Relaxed structures: amorphous Ge17S67Se16

A learned potential made each cell by melting and quenching, and DFT then relaxed it at 0 K.

A cell of the glass, with its volume free (Ge17S67Se16), relaxed in r2SCAN+rVV10:
100
Lattice="14.1989 0 0 0 14.1989 0 0 0 14.1989" pbc="T T T"
S 1.651 7.301 0.024
S 0.058 11.314 0.193
Ge 12.015 11.662 0.253
S 10.662 5.095 0.746
S 2.386 1.316 0.809
S 12.638 8.254 0.792
Ge 8.514 5.641 1.15
Ge 3.848 13.842 1.148
S 8.49 13.266 1.157
S 0.688 0.564 1.703
S 8.923 7.776 1.711
S 10.172 1.877 1.81
Ge 11.036 7.048 1.773
S 1.496 6.511 1.897
S 2.916 11.973 1.973
S 4.72 10.995 2.16
S 8.574 0.804 2.33
S 11.231 11.214 2.342
Se 7.536 4.276 2.812
Se 5.327 0.384 2.851
Ge 13.28 8.614 2.923
Se 11.998 1.227 2.958
Se 2.782 3.359 3.21
Se 1.396 8.212 3.301
S 12.923 10.802 3.406
S 12.882 3.202 3.495
Ge 5.623 12.397 3.682
S 11.874 7.117 3.848
S 6.295 8.753 3.808
S 9.369 4.305 4.104
S 7.783 12.098 4.235
S 4.766 7.551 4.33
S 2.256 1.68 4.584
S 3.007 4.91 4.75
S 7.933 8.421 4.989
S 13.463 3.259 5.442
S 4.74 11.962 5.693
S 4.65 4.162 5.765
S 8.976 1.118 5.856
S 8.686 4.864 5.946
Se 3.713 8.726 6.013
Ge 6.894 11.6 6.219
Se 12.363 13.407 6.206
S 13.639 9.387 6.298
S 0.667 11.047 6.284
Ge 3.426 2.404 6.397
S 12.216 4.436 6.589
S 10.556 12.261 6.837
Se 7.424 9.398 6.92
Ge 9.078 2.976 7.103
S 1.193 6.661 7.055
S 13.932 12.467 7.438
S 3.14 7.214 7.469
Se 4.74 0.864 7.621
Ge 9.191 13.873 7.558
S 1.859 3.106 7.821
S 0.009 8.134 7.833
Se 11.269 3.065 8.055
S 9.827 7.821 8.118
S 7.321 12.793 8.069
S 2.952 13.83 8.107
S 7.316 2.97 8.489
Se 6.749 6.426 8.903
S 11.344 6.685 8.995
Ge 1.839 1.28 9.108
S 9.833 0.558 9.554
S 13.886 0.831 9.636
Ge 8.365 7.854 9.889
S 12.178 9.62 9.889
Ge 8.04 1.763 10.203
Se 13.823 4.396 10.165
Se 5.301 9.454 10.186
S 10.329 5.512 10.313
S 7.473 9.876 10.392
S 12.127 11.589 10.39
S 5.34 6.124 10.612
S 6.217 0.628 10.817
S 0.769 7.51 11.03
S 5.278 4.138 11.064
S 2.443 1.875 11.197
Ge 0.255 2.362 11.182
S 10.371 11.732 11.475
S 9.55 6.96 11.56
Se 13.181 8.721 11.685
S 0.387 5.716 11.841
S 8.808 3.003 11.909
S 4.415 9.962 12.149
Ge 6.834 3.782 12.673
Se 0.73 12.681 12.788
Ge 6.385 0.429 13.043
S 10.625 10.5 13.076
S 13.532 2.353 13.179
Se 3.651 6.814 13.441
S 4.801 13.151 13.445
S 8.456 13.844 13.408
S 4.899 8.642 13.608
S 7.031 5.751 13.686
Ge 13.826 0.258 13.93
S 11.707 13.81 13.992
S 5.954 2.33 14.137

A cell of the glass, with its volume free (Ge17S67Se16), relaxed in r2SCAN+rVV10:
100
Lattice="14.136 0 0 0 14.136 0 0 0 14.136" pbc="T T T"
Se 10.79 3.761 0.025
S 5.465 8.772 0.129
S 2.09 10.346 0.085
S 4.222 1.518 0.31
S 7.644 0.161 0.382
S 12.478 5.071 0.401
S 0.993 13.586 0.66
S 9.28 10.836 0.883
S 4.485 12.384 1.062
Ge 5.633 0.135 1.404
S 7.004 3.895 1.738
S 8.815 0.878 1.894
S 0.273 2.703 2.039
Se 3.291 4.607 1.968
Ge 1.144 9.65 1.961
S 13.164 10.497 1.992
Se 0.871 7.305 2.24
Ge 0.514 0.525 2.577
S 8.493 10.087 2.622
S 6.674 11.021 2.837
Se 4.354 6.485 2.93
S 12.646 13.665 2.85
S 9.372 13.447 3.106
S 3.844 2.999 3.334
Ge 6.386 5.334 3.348
S 5.902 0.434 3.613
S 13.086 11.798 3.572
S 2.267 10.399 3.773
S 0.249 3.639 3.875
Ge 7.342 12.891 3.927
S 7.911 6.843 4
S 10.912 2.56 4.092
S 10.912 4.625 4.239
S 1.757 0.388 4.427
S 0.425 7.808 4.393
Ge 2.069 2.625 4.664
S 2.135 8.683 4.969
Se 6.393 3.998 5.32
S 12.158 1.994 5.613
Ge 8.072 5.577 5.842
S 6.051 9.166 5.948
S 9.783 8.935 6.017
S 10.253 5.059 6.103
Se 7.684 12.534 6.224
S 3.821 12.139 6.301
S 8.635 1.737 6.412
S 13.203 13.155 6.437
Se 10.964 12.807 6.669
S 2.551 3.283 6.761
Ge 5.81 11.206 6.847
Se 0.115 11.289 6.853
Ge 10.673 1.012 6.998
Ge 7.843 8.627 7.162
S 11.17 8.072 7.269
Se 13.744 5.014 7.625
S 0.765 3.134 7.764
S 7.659 6.523 7.839
S 2.958 12.768 8.048
S 5.462 1.044 8.152
Ge 7.657 1.35 8.373
S 1.468 11.456 8.613
S 11.514 9.434 8.756
S 11.189 1.745 9.042
Se 8.034 10.163 8.99
S 5.962 10.93 9.044
S 3.777 6.101 9.407
S 0.769 7.873 9.406
S 8.267 13.635 9.448
S 13.891 6.091 9.561
S 7.818 3.143 9.705
Ge 10.243 0.102 10.236
S 11.369 12.353 10.159
Ge 5.088 1.244 10.367
Se 2.992 2.352 10.522
Ge 2.633 7.57 10.648
Se 10.554 8.626 10.614
S 0.138 0.404 10.82
S 4.923 5.145 10.804
Se 3.593 9.701 11.036
S 13.393 2.14 11.315
S 6.854 2.303 11.31
S 5.075 13.395 11.494
Ge 12.833 12.986 11.69
S 3.631 3.976 11.861
S 12.306 8.247 11.895
S 3.1 13.129 11.925
S 14.02 11.14 12.097
S 10.03 0.813 12.341
S 9.56 4.71 12.564
S 2.451 6.934 12.815
Se 6.622 10.218 12.937
S 12.629 9.905 13.023
S 0.326 2.754 13.08
S 13.972 4.698 13.097
Ge 3.475 8.886 13.255
S 8.302 6.038 13.465
S 8.635 9.611 13.493
Se 11.639 13.925 13.519
Se 6.46 4.94 14.018
Ge 3.112 13.752 14.109

A cell of the glass, with its volume free (Ge17S67Se16), relaxed in r2SCAN+rVV10:
100
Lattice="14.1479 0 0 0 14.1479 0 0 0 14.1479" pbc="T T T"
S 14.12 6.758 0.113
S 11.354 9.929 0.105
S 7.768 11.773 0.114
S 0.559 9.981 0.433
S 6.383 1.173 0.58
Ge 8.167 13.915 0.57
S 3.066 3.454 0.713
S 12.088 0.835 0.785
Se 4.653 6.406 1.228
S 4.83 4.219 1.437
S 13.968 8.405 1.377
S 4.834 0.197 1.49
Se 1.002 0.052 1.972
S 10.903 10.773 1.981
Ge 8.684 10.947 1.985
S 12.969 13.672 2.042
Se 7.52 8.889 2.181
S 13.864 3.042 2.274
S 8.612 5.383 2.452
S 9.317 14.007 2.514
Ge 1.889 3.533 2.625
S 3.598 10.327 2.793
S 12.778 4.696 2.854
Ge 8.87 7.386 3.454
S 11.091 7.599 3.536
S 8.264 12.556 3.519
S 2.135 5.534 3.58
S 2.681 8.773 3.735
S 13.875 11.019 3.703
S 2.986 2.155 4.04
Se 5.201 11.118 4.097
S 7.141 2.477 4.243
Ge 8.727 4.111 4.292
S 10.59 2.868 4.506
S 12.11 4.231 4.732
Se 4.405 13.246 4.668
Ge 0.995 9.661 4.938
Se 12.104 11.139 5.033
S 1.194 5.01 5.336
Ge 11.86 8.739 5.309
S 7.756 7.145 5.369
S 13.911 7.868 5.442
S 5.956 2.953 5.848
Ge 2.05 2.989 5.864
S 8.725 5.485 6.075
S 9.195 11.101 6.29
Se 0.328 1.598 6.626
S 1.592 12.554 6.594
S 3.55 13.141 6.7
S 1.553 10.525 6.936
S 10.834 8.139 7.203
S 4.453 6.868 7.262
S 8.803 12.863 7.257
S 6.454 1.775 7.444
S 6.307 9.429 7.486
S 3.344 3.537 7.647
S 9.651 1.9 8.039
Ge 10.397 10.191 7.962
S 6.94 12.618 8.133
Se 2.562 7.418 8.24
S 6.035 7.542 8.329
Se 12.279 11.601 8.322
S 7.865 2.791 8.545
S 12.141 3.663 8.585
Ge 0.765 2.261 8.868
S 2.988 2.106 9.073
S 14.03 4.328 9.135
Ge 7.171 10.611 9.154
S 10.237 0.838 9.699
S 2.561 5.801 9.787
S 9.223 10.073 9.855
Se 2.664 12.071 9.917
S 13.83 0.89 10.249
Ge 11.968 2.17 10.253
S 5.825 4.631 10.428
S 9.593 5.4 10.415
S 0.033 9.85 10.487
S 12.519 11.104 10.47
Se 5.756 14.097 11.017
S 6.105 10.31 11.07
Ge 4.657 11.995 11.196
S 1.457 10.873 11.447
Ge 7.656 5.286 11.524
Se 1.795 6.742 11.599
S 4.091 0.989 12.036
S 4.734 4.526 12.166
Se 3.498 8.235 12.198
Se 12.156 3.172 12.39
Ge 10.285 4.581 12.41
S 7.104 7.248 12.442
Se 12.568 7.048 12.731
Ge 5.032 6.612 13.012
S 9.501 0.679 13.137
S 8.288 3.829 13.108
S 4.113 11.69 13.344
S 11.219 13.788 13.389
S 12.909 10.934 13.619
Se 1.311 0.149 13.773
S 10.757 6.308 13.757
Ge 3.628 13.818 13.78

A cell of the glass, with its volume free (Ge17S67Se16), relaxed in r2SCAN+rVV10:
100
Lattice="14.1108 0 0 0 14.1108 0 0 0 14.1108" pbc="T T T"
S 2.051 3.659 0.267
S 10.062 13.818 0.47
S 1.346 1.733 0.565
S 3.817 13.515 0.561
Ge 2.642 8.74 0.854
Ge 11.062 4.908 1.351
S 4.832 9.217 1.363
S 3.435 4.082 1.674
S 11.481 10.87 1.757
S 8.907 5.163 1.948
S 3.044 12.189 1.865
S 6.044 1.787 2.04
Se 12.057 2.883 2.119
S 6.926 14.04 2.128
S 5.438 7.683 2.474
S 11.877 6.555 2.627
S 1.542 8.01 2.708
S 13.475 13.256 2.911
S 0.066 9.358 3.101
S 8.586 0.276 3.233
S 11.662 12.336 3.189
Se 2.025 4.066 3.465
Ge 9.953 6.071 3.699
Se 2.897 13.328 3.795
Ge 6.099 2.304 4.227
S 6.366 4.526 4.214
Ge 0.794 12.444 4.44
Ge 11.926 3.318 4.477
S 5.217 8.292 4.632
S 9.108 7.852 4.715
S 2.895 5.558 4.781
S 4.163 9.906 4.765
Se 5.648 11.796 4.772
S 0.492 10.26 4.896
S 7.574 10.855 4.918
Se 7.612 0.721 5.186
S 11.695 1.209 5.265
S 10.214 4.496 5.252
Se 13.673 6.354 5.302
S 13.769 4.114 5.514
S 4.355 2.235 5.655
Ge 4.637 4.444 5.662
S 0.478 13.363 6.45
Se 10.197 7.681 6.636
S 8.198 10.805 6.916
Se 11.352 12.155 6.972
Se 8.091 3.266 7.134
S 0.658 7.017 7.101
S 11.029 1.532 7.209
S 9.125 12.55 7.291
S 5.133 5.614 7.496
S 1.701 12.067 7.499
Se 3.481 13.222 8.044
S 8.638 7.11 8.051
S 5.541 9.549 8.135
S 13.501 8.102 8.31
Se 12.575 0.944 8.593
S 7.688 1.821 8.728
Ge 8.653 4.96 8.728
S 12.05 4.722 8.764
S 3.628 9.104 8.793
S 12.091 12.802 8.871
Se 5.501 1.899 9.122
Ge 5.344 4.265 9.282
Ge 12.799 6.59 9.816
S 10.443 4.209 9.922
S 6.309 12.466 10.012
S 1.87 1.518 10.083
Ge 6.382 10.24 10.12
S 2.867 13.848 10.093
S 8.507 9.551 10.233
S 3.357 4.551 10.299
S 4.003 7.882 10.349
S 7.103 5.132 10.361
S 11.101 7.648 10.764
S 9.287 14.015 11.038
S 0.31 5.969 11.211
S 2.983 2.805 11.276
Se 4.956 9.314 11.792
Ge 7.426 13.073 11.837
S 1.288 9.722 11.94
Se 13.176 14.073 11.87
Se 11.236 11.008 12.02
S 7.015 2.232 12.2
Ge 9.113 10.047 12.327
Se 12.156 2.015 12.412
Ge 0.605 7.679 12.607
Ge 10.022 1.056 12.806
S 6.144 0.517 12.864
Ge 11.227 7.309 12.961
S 11.232 5.079 13.257
S 7.585 11.355 13.311
S 2.348 0.335 13.549
S 8.564 2.639 13.488
S 2.457 6.944 13.647
S 9.321 8.249 13.7
S 13.54 13.057 13.778
S 1.49 10.401 13.871
S 13.015 8.127 14.014
Ge 11.483 12.19 14.036

A cell of the glass, with its volume free (Ge17S67Se16), relaxed in r2SCAN+rVV10:
100
Lattice="14.4397 0 0 0 14.4397 0 0 0 14.4397" pbc="T T T"
S 9.942 11.697 0.031
Se 7.322 2.134 0.11
S 4.592 4.285 0.082
Se 6.809 8.822 0.171
S 3.615 0.845 0.578
Ge 4.478 8.884 0.626
Se 8.211 0.035 0.733
Se 13.536 7.476 0.715
S 10.926 10.033 0.668
Ge 7.656 6.686 0.774
Ge 5.194 2.376 1.141
Ge 12.997 5.236 1.228
S 5.649 11.969 1.321
S 9.756 6.938 1.497
S 0.421 4.054 1.618
S 3.996 10.828 1.694
S 10.02 0.586 1.844
Ge 4.596 5.512 1.945
S 3.386 7.363 1.865
S 3.219 14.184 2.299
S 6.71 5.835 2.568
S 0.209 10.214 2.736
S 1.257 14.137 2.703
Se 7.174 11.44 2.827
Se 11.188 10.173 2.852
S 12.124 5.195 3.284
S 13.029 11.31 3.286
S 5.268 2.635 3.381
Se 3.634 4.103 3.604
Ge 13.923 3.924 3.65
S 0.207 8.406 3.8
S 9.62 0.358 3.87
S 13.278 1.853 4.141
S 8.08 1.625 4.204
S 8.827 3.575 4.15
Se 0.759 0.889 4.58
S 6.459 12.525 4.611
S 0.895 4.841 5.13
S 8.42 9.231 5.144
S 5.325 11.143 5.646
S 0.121 8.813 5.748
Se 6.615 5.541 5.867
S 0.971 11.809 5.94
S 8.563 4.465 5.956
S 2.129 9.727 5.964
S 3.39 13.989 6.109
S 10.007 8.944 6.422
S 12.093 5.312 6.639
Ge 7.135 10.318 6.655
Se 3.208 1.577 6.912
S 10.9 2.172 6.914
Ge 14.227 4.793 7.064
S 6.699 1.276 7.23
S 1.98 12.839 7.242
S 5.233 4.468 7.303
S 9.959 0.473 7.545
S 8.231 11.997 7.612
S 2.937 9.624 7.692
S 14.389 2.765 7.979
S 6.768 8.688 8.143
S 1.168 6.206 8.152
Ge 8.964 8.297 8.333
Ge 4.915 1.09 8.531
S 4.589 5.785 8.645
Ge 12.274 2.493 8.67
Ge 11.366 5.81 8.71
Se 8.276 1.114 8.81
S 9.17 6.131 8.825
S 12.381 7.722 9.196
Se 4.605 13.348 9.349
Ge 8.475 11.287 9.731
Ge 14.424 7.072 9.808
S 12.163 0.657 9.945
S 9.82 9.529 9.988
S 11.622 4.102 10.09
S 1.064 0.156 10.285
S 5.354 2.428 10.285
S 5.979 5.742 10.271
S 0.847 9.011 10.561
S 6.448 10.847 10.67
Se 9.587 13.152 10.68
S 1.4 12.735 11.023
Se 5.567 7.614 11.194
Se 13.811 1.12 11.34
S 11.381 12.18 11.6
Ge 4.419 13.994 11.62
S 4.018 1.779 11.7
Se 14.427 5.726 11.753
S 13.779 9.422 11.912
S 10.991 7.359 12.394
S 3.746 7.081 12.504
S 6.568 11.586 12.559
S 2.696 12.94 12.622
S 6.423 13.65 12.565
Ge 13.196 7.42 12.823
S 3.325 8.959 13.12
S 8.151 5.453 13.387
S 11.338 12.864 13.509
Ge 10.246 5.98 13.97
S 11.65 4.248 14.186

A cell of the glass, with its volume free (Ge17S67Se16), relaxed in r2SCAN+rVV10:
100
Lattice="14.202 0 0 0 14.202 0 0 0 14.202" pbc="T T T"
S 5.788 13.762 0.219
S 9.129 9.591 0.374
S 10.175 2.945 0.598
S 3.275 5.527 0.636
S 3.463 11.365 0.748
S 12.561 5.872 1.018
S 1.212 8.666 1.015
S 12.996 0.6 1.195
Se 4.296 7.328 1.326
Ge 11.014 7.383 1.522
S 1.51 5.338 1.658
S 9.025 6.359 1.654
S 5.804 14.104 2.233
S 6.809 9.956 2.427
S 1.357 2.152 2.633
S 5.883 6.397 2.609
Ge 2.287 11.425 2.647
S 0.842 9.692 2.735
S 4.308 1.117 2.919
Se 13.283 1.976 2.868
S 1.093 13.277 3.047
S 1.768 4.028 3.229
Se 8.468 0.948 3.251
S 11.559 8.209 3.529
Se 8.406 10.988 3.55
Ge 6.433 8.21 3.783
S 10.611 1.218 3.899
Ge 2.978 13.899 4.102
S 3.876 11.847 4.189
S 7.236 2.238 4.447
Ge 9.699 9.144 4.363
Se 11.273 13.38 4.412
S 8.216 7.56 4.941
S 4.716 8.895 5.042
S 3.363 5.89 5.101
S 13.633 11.243 5.422
S 1.273 6.28 5.613
S 1.208 8.24 5.965
S 2.938 0.355 6.249
Se 6.721 0.85 6.183
S 4.459 7.172 6.161
S 10.398 10.269 6.189
S 1.382 1.806 6.448
Se 12.496 9.68 6.519
Ge 12.17 13.815 6.596
S 14.147 12.752 6.717
S 12.263 1.836 6.877
S 9.018 3.571 7.217
S 11.219 6.761 7.168
S 12.503 5.172 7.504
S 5.638 2.137 7.553
S 9.329 14.111 7.793
S 1.852 3.057 7.908
Se 3.05 10.411 7.937
Ge 10.314 1.924 7.977
Ge 1.798 8.427 8.168
S 11.011 13.038 8.348
Ge 7.241 3.397 8.578
Se 5.969 5.398 8.586
S 9.748 6.659 8.609
Se 8.326 9.945 8.629
S 2.646 6.429 8.722
S 13.11 5.055 9.431
S 3.736 13.559 9.42
S 1.034 2.208 9.702
S 0.19 8.458 9.745
Se 9.987 8.571 9.664
Ge 0.75 6.291 9.892
Ge 2.71 11.589 9.956
S 10.877 2.399 10.092
S 6.792 6.689 10.202
S 7.103 10.451 10.383
S 0.562 11.972 10.564
S 7.746 3.189 10.759
S 5.197 13.852 10.801
S 9.16 1.71 10.971
S 4.248 3.292 11.183
Se 8.051 12.28 11.155
Ge 2.021 3.332 11.383
Se 10.262 11.42 11.57
S 3.649 10.524 11.669
S 1.307 5.424 11.873
S 5.712 6.562 11.925
Ge 4.627 1.339 12.198
S 1.189 13.051 12.219
S 11.67 0.116 12.34
S 10.109 5.849 12.396
S 12.776 3.408 12.738
S 1.354 2.314 13.25
S 7.938 8.649 13.186
Ge 2.12 11.218 13.166
S 6.6 5.261 13.262
S 6.547 1.217 13.4
Se 0.285 9.74 13.531
Se 11.008 12.478 13.466
Ge 8.415 6.521 13.723
Ge 11.285 4.645 13.843
Se 2.994 0.927 13.864
Ge 11.83 1.731 13.867
S 11.065 9.027 14.189
